Relaxed surfaces of CrMoRh6 (P-6m2)

Miller indices refer to the conventional cell with roughly a = 5.4 Å, c = 4.3 Å. A slab's termination, or an adsorbate's site, needn't be the most stable one. Unless it was free, the lattice is the bulk crystal's, which may come from another functional.

A (0001) slab (4 Cr, 4 Mo and 24 Rh atoms, net moment 0.9 μB), relaxed in r2SCAN+rVV10 with the first 16 atoms held:
32
Lattice="5.4167 0 0 -2.7084 4.691 0 0 0 29.6215" pbc="T T F"
Rh 1.367 0.789 11.588
Rh 4.05 0.789 11.588
Mo 0 3.127 11.588
Rh 2.708 3.113 11.588
Rh 0 1.56 13.736
Cr 2.708 1.564 13.736
Rh -1.358 3.911 13.736
Rh 1.358 3.911 13.736
Rh 1.367 0.789 15.885
Rh 4.05 0.789 15.885
Mo 0 3.127 15.885
Rh 2.708 3.113 15.885
Rh 0 1.56 18.034
Cr 2.708 1.564 18.034
Rh -1.358 3.911 18.034
Rh 1.358 3.911 18.034
Rh 1.387 0.801 7.3
Rh 4.03 0.801 7.3
Rh 2.708 3.09 7.3
Mo 0 3.127 7.415
Cr 2.708 1.564 9.35
Rh 0 1.543 9.44
Rh -1.372 3.92 9.44
Rh 1.372 3.92 9.44
Rh 1.357 0.784 20.168
Rh 4.059 0.784 20.168
Mo 0 3.127 20.229
Rh 2.708 3.124 20.168
Rh 0 1.586 22.3
Rh -1.335 3.898 22.3
Rh 1.335 3.898 22.3
Cr 2.708 1.564 22.355

A (10-10) slab (6 Cr, 6 Mo and 36 Rh atoms), relaxed in r2SCAN+rVV10 with the first 16 atoms held:
48
Lattice="5.4167 0 0 0 8.5951 0 0 0 27.0842" pbc="T T F"
Rh 1.358 0 11.981
Rh 4.059 0 11.981
Rh 1.358 4.298 11.981
Rh 4.059 4.298 11.981
Mo 0 2.149 12.765
Rh 2.708 2.149 12.78
Mo 0 6.446 12.765
Rh 2.708 6.446 12.78
Rh 0 0 14.333
Cr 2.708 0 14.329
Rh 0 4.298 14.333
Cr 2.708 4.298 14.329
Rh 1.367 2.149 15.103
Rh 4.05 2.149 15.103
Rh 1.367 6.446 15.103
Rh 4.05 6.446 15.103
Rh 1.336 0 7.397
Rh 4.08 0 7.397
Rh 1.336 4.298 7.397
Rh 4.08 4.298 7.397
Rh 0 2.149 8.077
Mo 2.708 2.149 8.106
Rh 0 6.446 8.077
Mo 2.708 6.446 8.106
Cr 0 0 9.636
Cr 0 4.298 9.636
Rh 2.708 0 9.672
Rh 2.708 4.298 9.672
Rh 1.337 2.149 10.406
Rh 4.08 2.149 10.406
Rh 1.337 6.446 10.406
Rh 4.08 6.446 10.406
Rh 1.36 0 16.67
Rh 4.056 0 16.67
Rh 1.36 4.298 16.67
Rh 4.056 4.298 16.67
Rh 0 2.149 17.446
Rh 0 6.446 17.446
Mo 2.708 2.149 17.504
Mo 2.708 6.446 17.504
Cr 0 0 18.989
Cr 0 4.298 18.989
Rh 2.708 0 19.074
Rh 2.708 4.298 19.074
Rh 1.355 2.149 19.696
Rh 4.062 2.149 19.696
Rh 1.355 6.446 19.696
Rh 4.062 6.446 19.696

A (20-21) slab (6 Cr, 6 Mo and 36 Rh atoms, net moment 0.6 μB), relaxed in r2SCAN+rVV10 with the first 16 atoms held:
48
Lattice="5.4167 0 0 2.7084 9.7919 0 0 0 25.2274" pbc="T T F"
Rh 2.708 2.655 11.427
Mo 5.417 2.662 11.414
Rh 4.075 7.561 11.408
Rh 6.758 7.561 11.408
Cr 2.708 0.027 11.757
Rh 5.417 0.025 11.761
Rh 4.059 4.924 11.755
Rh 6.775 4.924 11.755
Rh 1.367 1.542 13.467
Rh 4.05 1.542 13.467
Rh 2.708 6.427 13.486
Mo 5.417 6.434 13.473
Cr 2.708 3.799 13.816
Rh 5.417 3.797 13.82
Rh 4.059 8.696 13.814
Rh 6.775 8.696 13.814
Mo 2.708 4.944 7.434
Rh 5.417 4.867 7.372
Rh 4.053 9.778 7.36
Rh 6.78 9.778 7.36
Cr 5.417 2.211 7.639
Rh 2.708 2.282 7.648
Rh 4.073 7.114 7.645
Rh 6.76 7.114 7.645
Rh 1.345 3.78 9.346
Rh 4.072 3.78 9.346
Mo 2.708 8.694 9.284
Rh 5.417 8.674 9.381
Cr 5.417 6.011 9.642
Rh 1.367 1.147 9.71
Rh 4.05 1.147 9.71
Rh 2.708 6.045 9.702
Rh 4.059 5.314 15.512
Rh 6.774 5.314 15.512
Mo 2.708 0.407 15.626
Rh 5.417 0.419 15.554
Rh 1.359 2.687 15.862
Rh 4.058 2.687 15.862
Cr 2.708 7.593 15.91
Rh 5.417 7.56 15.872
Mo 2.708 4.185 17.519
Rh 5.417 4.199 17.573
Rh 4.057 9.116 17.573
Rh 6.777 9.116 17.573
Rh 2.708 1.619 17.917
Cr 5.417 1.601 17.918
Rh 4.043 6.427 17.851
Rh 6.79 6.427 17.851

A (10-11) slab (8 Cr, 8 Mo and 48 Rh atoms, net moment 0.1 μB), relaxed in r2SCAN+rVV10 with the first 24 atoms held:
64
Lattice="5.4167 0 0 0 12.724 0 0 0 27.2553" pbc="T T F"
Cr 0 3.5 11.52
Rh 2.708 3.497 11.523
Rh 0 9.859 11.523
Cr 2.708 9.862 11.52
Mo 2.708 6.105 12.048
Mo 0 12.467 12.048
Rh 0 6.094 12.058
Rh 2.708 12.456 12.058
Rh 1.358 1.772 13.103
Rh 4.059 1.772 13.103
Rh 1.351 8.134 13.103
Rh 4.066 8.134 13.103
Rh 1.342 4.38 13.628
Rh 4.075 4.38 13.628
Rh 1.367 10.742 13.628
Rh 4.05 10.742 13.628
Rh 0 0.038 14.692
Cr 2.708 0.041 14.689
Cr 0 6.403 14.689
Rh 2.708 6.4 14.692
Mo 0 2.646 15.217
Rh 2.708 2.635 15.227
Rh 0 8.997 15.227
Mo 2.708 9.008 15.217
Rh 1.334 11.22 7.394
Rh 4.083 11.22 7.394
Cr 0 0.501 8.362
Rh 2.708 0.631 8.397
Cr 2.708 6.915 8.408
Rh 0 7.219 8.363
Rh 2.708 9.507 8.918
Mo 0 9.623 8.853
Rh 0 3.155 8.967
Mo 2.708 3.21 9.013
Rh 1.348 5.219 9.841
Rh 4.069 5.219 9.841
Rh 1.372 11.585 9.963
Rh 4.044 11.585 9.963
Rh 1.341 1.473 10.46
Rh 4.075 1.473 10.46
Rh 1.385 7.819 10.497
Rh 4.032 7.819 10.497
Rh 1.355 4.674 16.269
Rh 4.062 4.674 16.269
Rh 1.354 11.022 16.276
Rh 4.062 11.022 16.276
Rh 1.363 0.912 16.779
Rh 4.054 0.912 16.779
Rh 1.352 7.31 16.787
Rh 4.065 7.31 16.787
Rh 0 2.908 17.843
Cr 2.708 2.958 17.918
Rh 2.708 9.369 17.942
Cr 0 9.321 17.955
Mo 2.708 11.88 18.335
Mo 0 5.513 18.422
Rh 2.708 5.565 18.362
Rh 0 11.893 18.381
Rh 1.376 1.184 19.336
Rh 4.041 1.184 19.336
Rh 1.313 7.54 19.356
Rh 4.104 7.54 19.356
Rh 1.368 3.898 19.837
Rh 4.048 3.898 19.837
